Relaxed surfaces of Hf3Se2 (P63/mmc)

Miller indices refer to the conventional cell with roughly a = 3.5 Å, c = 19.5 Å. A slab's termination, or an adsorbate's site, needn't be the most stable one. Unless it was free, the lattice is the bulk crystal's, which may come from another functional.

A (0001) slab (12 Hf and 8 Se atoms), relaxed in r2SCAN+D4 with the first 10 atoms held:
20
Lattice="3.4625 0 0 0 5.9972 0 0 0 34.392" pbc="T T F"
Hf 1.731 1 13.034
Hf 0 3.998 13.034
Hf 0 1.999 15.316
Hf 1.731 4.998 15.316
Se 0 0 17.196
Se 1.731 2.999 17.196
Hf 0 1.999 19.023
Hf 1.731 4.998 19.023
Se 0 0 20.85
Se 1.731 2.999 20.85
Se 0 5.841 7.559
Hf 1.731 1.06 9.212
Hf 0 3.963 9.332
Se 0 0.017 11.131
Se 1.731 2.99 11.193
Hf 0 2.01 22.74
Hf 1.731 4.985 22.743
Hf 1.731 0.97 25.005
Hf 0 3.998 25.097
Se 1.731 2.872 26.782

A (0001) slab (6 Hf and 4 Se atoms), relaxed in r2SCAN+D4 with the first 4 atoms held:
10
Lattice="3.4625 0 0 -1.7312 2.9986 0 0 0 32.5121" pbc="T T F"
Hf 1.731 1 13.034
Hf 0 1.999 15.316
Se 0 0 17.196
Hf 0 1.999 19.023
Se 0 0 7.61
Hf 1.731 1 9.254
Se 0 0 11.177
Se 0 0 20.846
Hf 0 1.999 22.753
Hf 1.731 1 25.021

A (10-10) slab (24 Hf and 16 Se atoms), relaxed in r2SCAN+D4:
40
Lattice="3.4625 0 0 0 19.392 0 0 0 26.9944" pbc="T T F"
Se 0 3.083 7.454
Se 0 6.613 7.454
Hf 1.731 4.848 8.611
Hf 1.731 1.365 8.712
Hf 1.731 8.331 8.712
Hf 0 14.544 9.464
Hf 0 10.569 9.616
Hf 0 18.519 9.616
Se 1.731 12.625 10.096
Se 1.731 16.463 10.096
Se 1.731 3.116 10.69
Se 1.731 6.58 10.69
Hf 0 1.258 11.708
Hf 0 4.848 11.747
Hf 0 8.438 11.708
Hf 1.731 14.544 12.131
Hf 1.731 10.799 12.424
Hf 1.731 18.289 12.424
Se 0 12.753 13.234
Se 0 16.335 13.234
Se 0 3.057 13.761
Se 0 6.639 13.761
Hf 1.731 1.103 14.571
Hf 1.731 8.593 14.571
Hf 1.731 4.848 14.863
Hf 0 14.544 15.247
Hf 0 10.954 15.287
Hf 0 18.134 15.287
Se 1.731 12.812 16.304
Se 1.731 16.276 16.304
Se 1.731 2.929 16.899
Se 1.731 6.767 16.899
Hf 0 0.873 17.378
Hf 0 8.823 17.378
Hf 0 4.848 17.53
Hf 1.731 11.061 18.283
Hf 1.731 18.027 18.283
Hf 1.731 14.544 18.383
Se 0 12.779 19.541
Se 0 16.309 19.541

A (10-12) slab (24 Hf and 16 Se atoms), relaxed in r2SCAN+D4:
40
Lattice="3.4625 0 0 0 20.2982 0 0 0 25.504" pbc="T T F"
Se 1.731 11.011 7.62
Hf 0 12.989 7.56
Hf 0 6.945 7.799
Se 0 1.098 7.891
Se 1.731 14.799 8.557
Hf 1.731 19.364 8.612
Hf 0 16.937 8.83
Se 0 4.512 8.886
Hf 1.731 8.754 9.264
Hf 1.731 2.469 9.499
Hf 1.731 12.361 10.063
Hf 1.731 5.986 10.535
Se 0 10.338 10.658
Se 1.731 0.245 10.991
Hf 1.731 15.993 11.41
Hf 0 18.462 11.427
Se 0 13.85 11.603
Se 1.731 3.666 11.93
Hf 0 7.973 12.094
Hf 0 1.668 12.458
Hf 0 11.543 13.046
Hf 0 5.238 13.41
Se 1.731 9.544 13.574
Se 0 19.659 13.901
Hf 0 15.047 14.077
Hf 1.731 17.516 14.094
Se 1.731 12.966 14.513
Se 0 2.873 14.846
Hf 1.731 7.225 14.969
Hf 1.731 0.85 15.441
Hf 1.731 10.742 16.005
Hf 1.731 4.456 16.24
Se 0 8.698 16.618
Hf 0 16.572 16.674
Hf 1.731 14.144 16.892
Se 1.731 18.71 16.947
Se 0 12.113 17.613
Hf 0 6.266 17.705
Hf 0 0.222 17.944
Se 1.731 2.2 17.884

A (10-11) slab (24 Hf and 16 Se atoms), relaxed in r2SCAN+D4 with the first 15 atoms held:
40
Lattice="3.4625 0 0 1.7312 19.6225 0 0 0 27.0601" pbc="T T F"
Hf 3.462 4.18 11.73
Hf 3.462 17.731 11.803
Se 1.731 12.109 11.945
Hf 3.462 7.843 12.297
Se 1.731 15.72 12.503
Se 3.462 2.069 13.427
Hf 1.731 9.946 13.633
Se 3.462 5.68 13.985
Hf 1.731 0.059 14.127
Hf 1.731 13.609 14.2
Hf 1.731 3.722 14.694
Hf 1.731 17.273 14.766
Se 3.462 11.651 14.908
Hf 1.731 7.385 15.26
Se 3.462 15.262 15.467
Se 3.462 3.032 7.333
Se 3.462 6.628 7.878
Hf 1.731 1.088 8.292
Hf 1.731 14.332 8.522
Hf 1.731 4.663 8.709
Se 3.462 12.396 8.833
Hf 1.731 18.333 8.945
Se 3.462 16.222 9.33
Hf 1.731 8.196 9.381
Se 1.731 2.578 10.467
Hf 3.462 10.354 10.656
Se 1.731 6.109 11.009
Hf 3.462 14.047 11.123
Hf 3.462 0.56 11.231
Se 1.731 1.542 16.463
Hf 3.462 9.564 16.575
Se 1.731 5.214 17.037
Hf 1.731 19.099 17.082
Hf 3.462 13.205 17.179
Hf 3.462 3.262 17.48
Hf 3.462 16.717 17.677
Se 1.731 11.241 18.025
Hf 3.462 7.038 18.136
Se 1.731 14.762 18.619
Hf 1.731 8.971 19.407
